Relaxed structures from a DFT study of Se on Si's site in SiGe (F-43m)

They can include metastable forms and reference structures, such as a clean host or a free molecule. Learned potentials proposed many of the starting structures, and made any amorphous part.

A periodic cell (Ge128SeSi127, charge +2), relaxed in DD-r2SCAN (7.7% exact exchange):
256
Lattice="-11.077 11.077 11.077 11.077 -11.077 11.077 11.077 11.077 -11.077" pbc="T T T"
Si 9.69 9.698 -9.691
Ge 8.307 13.844 -8.308
Si 9.683 6.935 -6.914
Si 6.921 9.696 -6.923
Ge 8.304 5.541 -5.536
Ge 13.858 5.548 -5.529
Ge 11.077 8.313 -5.537
Ge 8.308 11.076 -5.539
Si 4.15 4.154 -4.152
Si 6.92 6.926 -4.151
Si 9.691 9.696 -4.152
Si 6.926 12.468 -4.158
Si 9.683 4.163 -4.142
Si 15.229 4.153 -4.145
Si 12.455 6.927 -4.15
Ge 8.305 2.768 -2.763
Ge 13.848 2.771 -2.759
Ge 5.54 5.535 -2.771
Ge 11.077 5.54 -2.763
Ge 2.781 8.298 -2.779
Ge 8.311 8.306 -2.771
Ge 5.548 11.064 -2.779
Si 4.154 1.386 -1.385
Si 9.69 1.386 -1.379
Si 15.232 1.383 -1.379
Si 20.768 1.383 -1.385
Si 6.921 4.154 -1.381
Si 12.459 4.155 -1.379
Si 17.998 4.15 -1.385
Si 4.152 6.915 -1.384
Si 9.691 6.925 -1.381
Si 15.227 6.921 -1.385
Si 6.931 9.693 -1.384
Si 12.46 9.692 -1.385
Si 4.18 12.499 -1.412
Si 1.422 15.258 -1.412
Ge 2.875 10.971 -0.106
Ge 2.769 0.002 -0.001
Ge 8.307 0 0.002
Ge 13.846 -0.001 0.003
Ge 19.384 0.002 0
Ge -0.001 2.767 0
Ge 5.538 2.767 0
Ge 11.076 2.77 0.003
Ge 16.615 2.769 0.002
Ge 2.771 5.528 -0.002
Ge 8.308 5.538 -0.001
Ge 13.846 5.539 0.002
Ge 5.548 8.298 -0.013
Ge 11.078 8.307 0
Ge 8.318 11.075 -0.002
Ge 5.565 13.847 -0.001
Ge 2.77 16.643 -0.001
Si 4.181 15.258 1.347
Si 4.155 -1.379 1.383
Si 9.691 -1.385 1.383
Si 15.231 -1.385 1.386
Si 1.384 1.385 1.385
Si 6.923 1.385 1.385
Si 12.461 1.385 1.385
Si 18 1.385 1.385
Si 4.155 4.148 1.386
Si 9.691 4.154 1.386
Si 15.231 4.154 1.383
Si 1.384 6.904 1.385
Si 6.926 6.919 1.391
Si 12.461 6.923 1.385
Si 4.18 9.665 1.422
Si 9.697 9.691 1.386
Se 1.384 12.462 1.385
Si 6.942 12.462 1.385
Si -1.412 15.258 1.422
Si 1.384 18.019 1.385
Ge 2.771 -2.759 2.772
Ge 8.308 -2.769 2.771
Ge 19.382 -2.764 2.769
Ge -0.001 0.002 2.77
Ge 5.538 0.002 2.769
Ge 11.076 -0.001 2.767
Ge 16.615 0 2.767
Ge 2.769 2.767 2.77
Ge 8.307 2.769 2.767
Ge 13.846 2.77 2.767
Ge -0.003 5.528 2.772
Ge 5.54 5.533 2.769
Ge 11.076 5.539 2.767
Ge -2.78 8.298 2.782
Ge 2.77 8.28 2.77
Ge 8.313 8.306 2.769
Ge 13.844 8.307 2.769
Ge 5.565 11.076 2.77
Ge -0.002 16.643 2.77
Ge -0.107 10.971 2.875
Ge 2.875 13.953 2.876
Si 12.459 -1.386 4.149
Si 9.69 1.383 4.149
Si 15.232 1.386 4.149
Si 12.463 4.155 4.149
Si 15.227 -4.152 4.154
Si 4.152 -4.145 4.153
Si 1.382 -1.379 4.155
Si 6.921 -1.385 4.15
Si -1.386 1.386 4.155
Si 4.154 1.383 4.155
Si 1.386 4.148 4.155
Si -4.153 4.154 4.151
Si 6.924 4.15 4.154
Si -1.384 6.915 4.153
Si 4.162 6.911 4.163
Si 9.695 6.921 4.154
Si 1.422 9.665 4.181
Si 6.935 9.683 4.163
Si 4.181 12.424 4.181
Si -1.413 12.499 4.181
Si 1.346 15.258 4.181
Ge 8.311 -5.537 5.54
Ge 13.847 -5.539 5.538
Ge 5.54 -2.766 5.54
Ge 11.077 -2.771 5.533
Ge 16.617 -2.771 5.535
Ge 2.769 0.002 5.539
Ge 8.305 0.001 5.533
Ge 13.848 -0.002 5.528
Ge -0.001 2.767 5.539
Ge 5.537 2.77 5.538
Ge 11.074 2.771 5.528
Ge 16.617 2.768 5.533
Ge -2.772 5.535 5.54
Ge 2.768 5.533 5.54
Ge 8.305 5.54 5.535
Ge 13.845 5.54 5.533
Ge -0.013 8.298 5.548
Ge 5.541 8.305 5.542
Ge 11.075 8.308 5.538
Ge -2.78 11.064 5.548
Ge 8.313 11.078 5.54
Ge 5.548 13.859 5.548
Ge 2.77 11.076 5.566
Ge -0.002 13.847 5.566
Si 6.92 -4.157 6.92
Si 12.455 -4.158 6.919
Si 4.15 -1.385 6.921
Si 9.683 -1.394 6.911
Si 15.229 -1.384 6.915
Si 1.384 1.385 6.923
Si 6.919 1.378 6.919
Si 12.461 1.385 6.904
Si -1.382 4.154 6.921
Si 4.154 4.15 6.925
Si 9.693 4.153 6.915
Si 15.239 4.163 6.911
Si -4.152 6.926 6.92
Si 1.39 6.919 6.927
Si 6.925 6.92 6.926
Si 12.467 6.927 6.919
Si -6.923 9.696 6.921
Si -1.384 9.693 6.932
Si 4.162 9.683 6.935
Si 9.695 9.692 6.925
Si -4.158 12.468 6.927
Si 1.384 12.462 6.942
Si 6.926 12.455 6.927
Ge 8.308 -8.307 8.308
Ge 5.54 -5.537 8.311
Ge 11.077 -5.544 8.306
Ge 2.77 -2.769 8.308
Ge 8.304 -2.772 8.305
Ge 0.001 0 8.307
Ge 5.532 0.001 8.306
Ge 11.075 -0.001 8.28
Ge -2.764 2.768 8.306
Ge 2.766 2.769 8.307
Ge 8.297 2.782 8.298
Ge 13.847 2.77 8.28
Ge -5.536 5.541 8.305
Ge -0.002 5.538 8.308
Ge 5.534 5.54 8.306
Ge 11.064 5.548 8.298
Ge -2.772 8.306 8.311
Ge 2.768 8.306 8.314
Ge 8.305 8.311 8.306
Ge -5.54 11.076 8.308
Ge -0.003 11.075 8.318
Ge 5.54 11.078 8.314
Ge -8.308 13.844 8.307
Si 12.459 -6.928 9.691
Si 9.683 -4.166 9.683
Si 6.91 -1.394 9.683
Si 12.423 -1.412 9.665
Si 9.665 1.347 9.665
Si -1.38 1.386 9.691
Si 4.148 1.383 9.691
Si -4.142 4.163 9.683
Si 1.385 4.154 9.692
Si 6.914 4.153 9.693
Si -6.915 6.935 9.683
Si -1.382 6.925 9.692
Si 4.154 6.921 9.696
Si 9.693 6.932 9.693
Si -9.691 9.698 9.691
Si -4.153 9.696 9.692
Si 1.386 9.691 9.698
Si 6.924 9.692 9.696
Ge 10.97 2.875 10.971
Ge 8.305 -5.544 11.078
Ge 5.532 -2.771 11.078
Ge 11.075 -2.797 11.076
Ge 2.766 -0.001 11.077
Ge 8.28 -0.001 11.076
Ge 0.002 2.77 11.077
Ge 5.527 2.771 11.075
Ge -2.764 5.54 11.078
Ge 2.766 5.539 11.077
Ge 8.297 5.548 11.064
Ge -5.537 8.313 11.078
Ge -0.001 8.307 11.079
Ge 5.537 8.308 11.076
Ge 11.074 8.318 11.075
Si 9.664 -1.412 12.424
Si 9.69 -6.929 12.46
Si 6.919 -4.158 12.455
Si 4.148 -1.386 12.46
Si 1.384 1.385 12.462
Si 6.903 1.385 12.462
Si -1.38 4.155 12.46
Si 4.148 4.155 12.463
Si -4.151 6.927 12.455
Si 1.384 6.923 12.462
Si 6.919 6.927 12.468
Ge 5.537 -5.539 13.848
Ge 0.002 -0.001 13.847
Ge 5.527 -0.002 13.849
Ge -2.759 2.771 13.849
Ge 2.766 2.77 13.847
Ge 8.28 2.77 13.847
Ge 0.001 5.539 13.846
Ge 5.532 5.54 13.846
Ge 2.769 8.307 13.844
Ge -5.529 5.548 13.859
Si 4.154 -4.152 15.228
Si 1.385 -1.385 15.232
Si 6.914 -1.384 15.23
Si -1.38 1.383 15.232
Si 4.148 1.386 15.232
Si -4.146 4.153 15.23
Si 1.383 4.154 15.232
Si 6.91 4.163 15.24
Si -1.386 6.921 15.228
Ge 5.534 -2.771 16.617
Ge 2.767 0 16.616
Ge 0.001 2.769 16.616
Ge 5.532 2.768 16.617
Si 1.384 1.385 18
Si -1.386 4.15 17.998
Ge 2.768 -2.764 19.383
Ge -0.001 0.002 19.384

A periodic cell (Ge128SeSi127, charge +1, net moment 1 μB), relaxed in DD-r2SCAN (7.7% exact exchange):
256
Lattice="-11.077 11.077 11.077 11.077 -11.077 11.077 11.077 11.077 -11.077" pbc="T T T"
Si 9.691 9.695 -9.691
Si 9.686 6.931 -6.917
Si 6.921 9.695 -6.923
Ge 8.305 5.54 -5.537
Ge 13.851 5.551 -5.526
Ge 5.538 8.307 -5.54
Ge 11.077 8.312 -5.536
Ge 8.311 11.077 -5.542
Si 4.151 4.154 -4.153
Si 6.921 6.925 -4.152
Si 9.691 9.695 -4.153
Si 6.931 12.466 -4.162
Si 9.686 4.16 -4.146
Si 15.23 4.153 -4.15
Si 12.457 6.931 -4.145
Ge 2.768 2.768 -2.769
Ge 8.305 2.769 -2.765
Ge 13.847 2.771 -2.763
Ge 5.538 5.537 -2.77
Ge 11.077 5.54 -2.765
Ge 8.309 8.307 -2.77
Ge 5.551 11.071 -2.782
Si 4.151 1.386 -1.383
Si 9.691 1.386 -1.382
Si 15.231 1.383 -1.381
Si 6.921 4.154 -1.382
Si 12.46 4.155 -1.381
Si 17.998 4.151 -1.385
Si 4.153 6.919 -1.384
Si 9.691 6.924 -1.382
Si 15.228 6.922 -1.385
Si 6.927 9.693 -1.384
Si 4.179 12.485 -1.411
Ge 2.886 10.96 -0.116
Ge 2.768 0.001 0.001
Ge 8.307 0 0.001
Ge 13.845 0.001 0.002
Ge 19.384 0.001 0.001
Ge 0 2.768 0.001
Ge 5.538 2.768 0.001
Ge 11.077 2.768 0.002
Ge 16.615 2.769 0.001
Ge 2.77 5.532 -0.001
Ge 8.311 5.534 0
Ge 13.845 5.539 0.001
Ge 5.551 8.295 -0.005
Ge 11.077 8.308 0.001
Ge 8.313 11.075 -0.001
Ge 5.555 13.847 -0.001
Ge 2.77 16.632 -0.001
Si 4.154 -1.382 1.384
Si 9.694 -1.383 1.384
Si 15.228 -1.383 1.386
Si 1.384 1.385 1.385
Si 6.923 1.385 1.385
Si 12.461 1.385 1.385
Si 18 1.385 1.385
Si 4.154 4.151 1.386
Si 9.694 4.152 1.386
Si 15.228 4.152 1.384
Si 1.384 6.911 1.385
Si 6.931 6.915 1.389
Si 12.461 6.923 1.385
Si 4.18 9.666 1.408
Si 9.695 9.692 1.386
Se 1.384 12.462 1.385
Si 6.934 12.462 1.385
Si 4.179 15.257 1.362
Si 1.384 18.012 1.385
Ge 2.77 -2.763 2.771
Ge 8.311 -2.765 2.77
Ge 13.845 -2.769 2.768
Ge 19.382 -2.765 2.769
Ge 0 0.001 2.769
Ge 5.538 0.001 2.769
Ge 11.077 0.001 2.768
Ge 16.615 0 2.768
Ge -2.77 2.768 2.769
Ge 2.768 2.768 2.769
Ge 8.307 2.769 2.768
Ge 13.845 2.768 2.768
Ge -0.002 5.532 2.771
Ge 5.54 5.535 2.769
Ge 11.077 5.539 2.768
Ge 16.611 5.535 2.77
Ge 2.77 8.291 2.77
Ge 8.311 8.306 2.769
Ge 5.555 11.076 2.77
Ge -0.002 16.632 2.77
Ge -0.117 10.961 2.886
Ge 2.885 13.963 2.886
Si 15.228 -4.153 4.154
Si 4.153 -4.15 4.153
Si 1.383 -1.382 4.155
Si 6.921 -1.385 4.152
Si 12.46 -1.386 4.151
Si -1.383 1.386 4.152
Si 4.151 1.384 4.152
Si 9.691 1.383 4.151
Si 15.231 1.386 4.151
Si -4.153 4.154 4.152
Si 1.385 4.151 4.155
Si 6.924 4.151 4.154
Si 12.462 4.155 4.151
Si -1.385 6.919 4.153
Si 4.159 6.915 4.16
Si 9.694 6.922 4.154
Si 1.407 9.666 4.18
Si 6.93 9.687 4.16
Si 4.179 12.439 4.18
Si -1.411 12.485 4.18
Si 1.361 15.257 4.18
Ge 8.309 -5.538 5.539
Ge 5.538 -2.767 5.539
Ge 11.077 -2.771 5.535
Ge 2.768 0.001 5.539
Ge 8.305 0 5.535
Ge 13.847 -0.002 5.533
Ge 0 2.768 5.539
Ge 5.534 2.769 5.535
Ge 11.075 2.771 5.533
Ge 16.617 2.769 5.535
Ge -2.77 5.537 5.539
Ge 2.768 5.534 5.541
Ge 8.307 5.539 5.537
Ge 13.845 5.54 5.535
Ge -5.541 8.307 5.539
Ge 5.54 8.306 5.54
Ge 11.076 8.312 5.535
Ge 8.311 11.077 5.541
Ge -0.006 8.295 5.551
Ge -2.783 11.071 5.551
Ge 2.77 11.076 5.555
Ge -0.002 13.847 5.555
Ge 5.55 13.852 5.551
Si 6.921 -4.156 6.921
Si 12.457 -4.162 6.915
Si 4.151 -1.385 6.922
Si 9.686 -1.39 6.916
Si 15.23 -1.384 6.919
Si 1.384 1.385 6.923
Si 6.914 1.381 6.915
Si 12.461 1.385 6.911
Si -1.383 4.154 6.922
Si 4.154 4.151 6.924
Si 9.692 4.153 6.919
Si 15.236 4.16 6.916
Si -4.153 6.925 6.921
Si 1.388 6.915 6.932
Si 6.924 6.921 6.925
Si 12.465 6.931 6.915
Si -6.923 9.695 6.922
Si -1.385 9.693 6.927
Si 4.159 9.687 6.931
Si 9.694 9.692 6.924
Si -4.163 12.466 6.932
Si 1.384 12.462 6.935
Si 6.931 12.458 6.932
Ge 8.311 -8.308 8.312
Ge 5.538 -5.538 8.31
Ge 11.077 -5.542 8.306
Ge 2.769 -2.765 8.312
Ge 8.305 -2.771 8.306
Ge 13.851 -2.782 8.295
Ge 0 0 8.308
Ge 5.534 0 8.306
Ge 11.075 -0.001 8.291
Ge -2.766 2.769 8.306
Ge 2.768 2.769 8.308
Ge 8.295 2.775 8.295
Ge 13.847 2.77 8.291
Ge -5.537 5.54 8.306
Ge -0.001 5.535 8.312
Ge 5.536 5.539 8.307
Ge 11.071 5.551 8.295
Ge -2.77 8.307 8.31
Ge 2.768 8.306 8.312
Ge 8.307 8.31 8.307
Ge -5.543 11.077 8.312
Ge -0.002 11.075 8.314
Ge 5.54 11.077 8.312
Si 9.694 -9.693 9.694
Si 12.46 -6.926 9.692
Si 9.686 -4.162 9.687
Si 1.383 -1.383 9.694
Si 6.915 -1.39 9.687
Si 12.438 -1.411 9.666
Si -1.382 1.386 9.692
Si 4.15 1.383 9.692
Si 9.666 1.362 9.666
Si -4.147 4.16 9.687
Si 1.385 4.152 9.694
Si 6.918 4.153 9.693
Si 12.484 4.18 9.666
Si -6.918 6.931 9.687
Si -1.383 6.924 9.692
Si 4.154 6.922 9.695
Si 9.692 6.927 9.693
Si -9.692 9.695 9.692
Si -4.153 9.695 9.692
Si 1.385 9.692 9.696
Si 6.924 9.692 9.695
Ge 10.96 2.886 10.961
Ge 8.305 -5.542 11.077
Ge 5.534 -2.771 11.077
Ge 11.076 -2.786 11.076
Ge 2.767 0.001 11.078
Ge 8.29 -0.001 11.076
Ge 0.001 2.768 11.078
Ge 5.532 2.771 11.076
Ge -2.766 5.54 11.077
Ge 2.768 5.539 11.078
Ge 8.294 5.551 11.072
Ge -5.537 8.312 11.077
Ge 0 8.308 11.078
Ge 5.534 8.312 11.077
Ge 11.075 8.314 11.076
Si 9.666 -1.411 12.439
Si 9.691 -6.926 12.461
Si 6.914 -4.162 12.458
Si 4.15 -1.385 12.461
Si 1.384 1.385 12.462
Si 6.911 1.385 12.462
Si -1.382 4.155 12.461
Si 4.15 4.155 12.463
Si 9.666 4.18 12.485
Si -4.146 6.931 12.458
Si 1.384 6.923 12.462
Si 6.914 6.931 12.466
Ge 2.768 -2.769 13.846
Ge 0.001 0.001 13.846
Ge 5.532 -0.002 13.848
Ge -2.764 2.771 13.848
Ge 2.767 2.768 13.846
Ge 8.29 2.77 13.847
Ge 0 5.539 13.846
Ge 5.534 5.54 13.846
Ge 8.295 -2.782 13.852
Ge -5.527 5.551 13.852
Si 4.154 -4.153 15.229
Si 1.385 -1.383 15.229
Si 6.918 -1.384 15.23
Si -1.382 1.383 15.232
Si 4.15 1.386 15.232
Si -4.15 4.153 15.23
Si 1.383 4.152 15.229
Si 6.915 4.16 15.237
Si -1.386 6.922 15.229
Ge 2.768 0 16.616
Ge 0 2.769 16.616
Ge 5.534 2.769 16.618
Ge 2.769 5.535 16.612
Si 1.384 1.385 18
Si -1.386 4.151 17.999
Ge 2.768 -2.765 19.383
Ge 0 0.001 19.385

A periodic cell (Ge128SeSi127), relaxed in DD-r2SCAN (7.7% exact exchange):
256
Lattice="-11.077 11.077 11.077 11.077 -11.077 11.077 11.077 11.077 -11.077" pbc="T T T"
Si 9.692 9.693 -9.691
Ge 8.305 8.311 -8.307
Si 9.689 6.928 -6.92
Si 15.229 6.922 -6.924
Si 6.922 9.694 -6.922
Ge 8.306 5.539 -5.537
Ge 13.844 5.552 -5.525
Ge 5.537 8.309 -5.538
Ge 11.076 8.311 -5.536
Ge 8.314 11.078 -5.545
Ge 5.54 13.847 -5.541
Si 4.151 4.155 -4.153
Si 15.229 4.153 -4.155
Si 6.921 6.925 -4.152
Si 4.152 9.693 -4.153
Si 9.691 9.694 -4.153
Si 6.934 12.465 -4.165
Si 4.156 15.234 -4.158
Si 9.689 4.157 -4.149
Si 12.458 6.935 -4.142
Ge 2.768 2.769 -2.769
Ge 8.305 2.77 -2.766
Ge 13.847 2.77 -2.767
Ge 5.537 5.539 -2.768
Ge 11.076 5.541 -2.766
Ge 16.614 5.537 -2.769
Ge 8.307 8.309 -2.768
Ge 5.552 11.078 -2.782
Si 4.149 1.385 -1.38
Si 9.692 1.386 -1.384
Si 15.23 1.384 -1.384
Si 1.383 4.153 -1.385
Si 6.922 4.155 -1.383
Si 12.46 4.154 -1.384
Si 17.999 4.152 -1.385
Si 4.152 6.924 -1.383
Si 9.691 6.924 -1.383
Si 15.228 6.922 -1.385
Si 6.922 9.693 -1.383
Si 4.177 12.472 -1.408
Ge 2.893 10.953 -0.124
Ge 2.767 0.001 0.002
Ge 8.308 0.001 0
Ge 13.844 0.002 0.001
Ge 19.385 0 0.001
Ge 0.001 2.768 0.002
Ge 5.537 2.769 0.001
Ge 11.078 2.767 0.001
Ge 16.614 2.769 0
Ge 2.77 5.537 -0.001
Ge 8.314 5.532 0.002
Ge 13.845 5.538 0
Ge 5.552 8.294 0.002
Ge 11.076 8.308 0.001
Ge 8.309 11.076 -0.001
Ge 5.545 13.847 -0.001
Ge 2.77 16.623 -0.001
Ge -0.002 19.387 -0.001
Si 4.153 -1.384 1.384
Si 9.696 -1.381 1.384
Si 15.226 -1.381 1.386
Si 1.384 1.385 1.385
Si 6.922 1.385 1.385
Si 12.461 1.385 1.385
Si 18 1.385 1.385
Si 9.696 4.15 1.386
Si 15.226 4.15 1.384
Si -1.385 4.153 1.384
Si 4.153 4.153 1.386
Si 1.384 6.918 1.385
Si 6.934 6.911 1.388
Si 12.461 6.923 1.385
Si 4.177 9.669 1.396
Si 9.693 9.692 1.386
Se 1.384 12.462 1.385
Si 6.927 12.462 1.385
Si 4.177 15.254 1.374
Si 1.384 18.005 1.385
Ge 2.77 -2.767 2.771
Ge 8.314 -2.763 2.768
Ge 13.845 -2.769 2.77
Ge 0.001 0.001 2.768
Ge 5.537 0 2.769
Ge 11.078 0.002 2.769
Ge 16.614 0.001 2.77
Ge -2.769 2.769 2.769
Ge 2.767 2.769 2.767
Ge 8.308 2.769 2.77
Ge 13.844 2.767 2.769
Ge -0.002 5.537 2.77
Ge 5.54 5.536 2.77
Ge 11.077 5.538 2.77
Ge 16.608 5.532 2.768
Ge 2.77 8.301 2.771
Ge 8.31 8.305 2.77
Ge 5.545 11.076 2.771
Ge -0.002 16.623 2.771
Ge -0.124 10.953 2.893
Ge 2.892 13.97 2.893
Si 15.229 -4.153 4.155
Si 1.383 -1.384 4.154
Si 6.922 -1.385 4.152
Si 12.46 -1.385 4.153
Si -1.381 1.385 4.15
Si 4.149 1.384 4.15
Si 9.692 1.384 4.153
Si 15.23 1.386 4.153
Si -4.154 4.155 4.152
Si 1.385 4.153 4.154
Si 6.923 4.152 4.155
Si 12.462 4.154 4.153
Si -1.384 6.924 4.153
Si 4.156 6.919 4.157
Si 9.694 6.922 4.155
Si -4.154 9.693 4.153
Si 1.395 9.669 4.177
Si 6.927 9.69 4.157
Si -1.409 12.472 4.177
Si 4.177 12.451 4.177
Si -4.159 15.234 4.157
Si 6.922 15.23 4.153
Si 1.373 15.254 4.177
Ge 8.307 -5.54 5.538
Ge 5.537 -2.77 5.538
Ge 11.076 -2.772 5.536
Ge 2.768 0 5.538
Ge 8.305 -0.001 5.536
Ge 13.847 -0.001 5.537
Ge 0 2.769 5.538
Ge 5.531 2.768 5.532
Ge 11.075 2.77 5.537
Ge -2.769 5.539 5.538
Ge 2.769 5.536 5.541
Ge 8.308 5.537 5.539
Ge 13.847 5.541 5.536
Ge -5.539 8.309 5.538
Ge 5.539 8.307 5.54
Ge 11.078 8.314 5.532
Ge 2.77 11.076 5.546
Ge 8.31 11.076 5.541
Ge -5.542 13.847 5.541
Ge -0.002 13.847 5.546
Ge 0.001 8.294 5.552
Ge -2.783 11.078 5.552
Ge 5.551 13.845 5.552
Si 6.921 -4.155 6.922
Si 12.458 -4.166 6.912
Si 4.151 -1.385 6.923
Si 9.689 -1.387 6.919
Si 1.384 1.385 6.923
Si 6.911 1.382 6.912
Si 12.461 1.385 6.919
Si -1.383 4.155 6.923
Si 4.154 4.152 6.924
Si 9.693 4.153 6.924
Si -4.153 6.925 6.922
Si 1.387 6.911 6.935
Si 6.924 6.922 6.925
Si 12.464 6.935 6.912
Si -6.923 9.694 6.923
Si -1.384 9.693 6.922
Si 4.156 9.69 6.928
Si 9.694 9.692 6.924
Si -4.166 12.465 6.935
Si 1.384 12.462 6.928
Si 6.934 12.459 6.935
Ge 8.314 -8.309 8.315
Ge 11.076 -5.541 8.306
Ge 2.767 -2.763 8.315
Ge 8.306 -2.77 8.307
Ge 13.844 -2.783 8.294
Ge -0.001 0.001 8.309
Ge 5.535 -0.001 8.306
Ge 11.075 -0.001 8.301
Ge -2.767 2.77 8.306
Ge 2.769 2.769 8.308
Ge 8.294 2.768 8.294
Ge 13.847 2.77 8.301
Ge -5.538 5.539 8.307
Ge 0.001 5.532 8.315
Ge 5.538 5.537 8.309
Ge 11.078 5.552 8.294
Ge -8.308 8.311 8.306
Ge -2.769 8.309 8.308
Ge 2.769 8.305 8.311
Ge 8.308 8.307 8.309
Ge -5.546 11.078 8.315
Ge -0.002 11.076 8.31
Ge 5.54 11.076 8.311
Si 9.696 -9.693 9.697
Si 9.689 -4.158 9.69
Si 1.383 -1.381 9.697
Si 6.918 -1.387 9.69
Si 12.45 -1.408 9.669
Si -1.384 1.386 9.692
Si 4.152 1.384 9.692
Si 9.668 1.374 9.669
Si 1.385 4.15 9.697
Si -4.15 4.157 9.69
Si 6.923 4.153 9.694
Si 12.472 4.177 9.669
Si -6.921 6.928 9.69
Si -1.383 6.924 9.692
Si 4.154 6.923 9.694
Si 9.693 6.922 9.694
Si -9.692 9.693 9.692
Si -4.154 9.694 9.692
Si 1.385 9.692 9.693
Si 6.923 9.692 9.694
Ge 10.952 2.893 10.953
Ge 8.305 -5.541 11.076
Ge 5.535 -2.772 11.076
Ge 11.075 -2.776 11.076
Ge 2.768 0.002 11.079
Ge 8.3 -0.001 11.076
Ge 0 2.767 11.079
Ge 5.536 2.77 11.076
Ge -2.767 5.541 11.076
Ge 2.769 5.538 11.078
Ge 8.294 5.552 11.079
Ge -5.537 8.311 11.076
Ge 0 8.308 11.077
Ge 5.531 8.314 11.079
Si 6.911 -4.166 12.459
Si 4.152 -1.385 12.461
Si 9.669 -1.408 12.451
Si 1.384 1.385 12.462
Si 6.918 1.385 12.462
Si -1.384 4.154 12.461
Si 4.153 4.154 12.463
Si 9.668 4.177 12.473
Si -4.143 6.935 12.459
Si 1.384 6.923 12.462
Si 6.911 6.935 12.465
Ge 2.769 -2.769 13.846
Ge 8.294 -2.783 13.845
Ge 0 0.002 13.844
Ge 5.536 -0.001 13.847
Ge -2.768 2.77 13.847
Ge 2.768 2.767 13.844
Ge 8.3 2.77 13.848
Ge -0.001 5.538 13.846
Ge 5.535 5.541 13.847
Ge -5.526 5.552 13.845
Si 4.154 -4.153 15.229
Si 1.385 -1.381 15.227
Si -1.384 1.384 15.231
Si 4.152 1.386 15.231
Si 1.383 4.15 15.227
Si -1.386 6.923 15.229
Ge 2.769 0.001 16.615
Ge -0.001 2.769 16.615
Ge 2.767 5.532 16.609
Si 1.384 1.385 18
Si -1.386 4.152 18
Ge 0 0 19.385
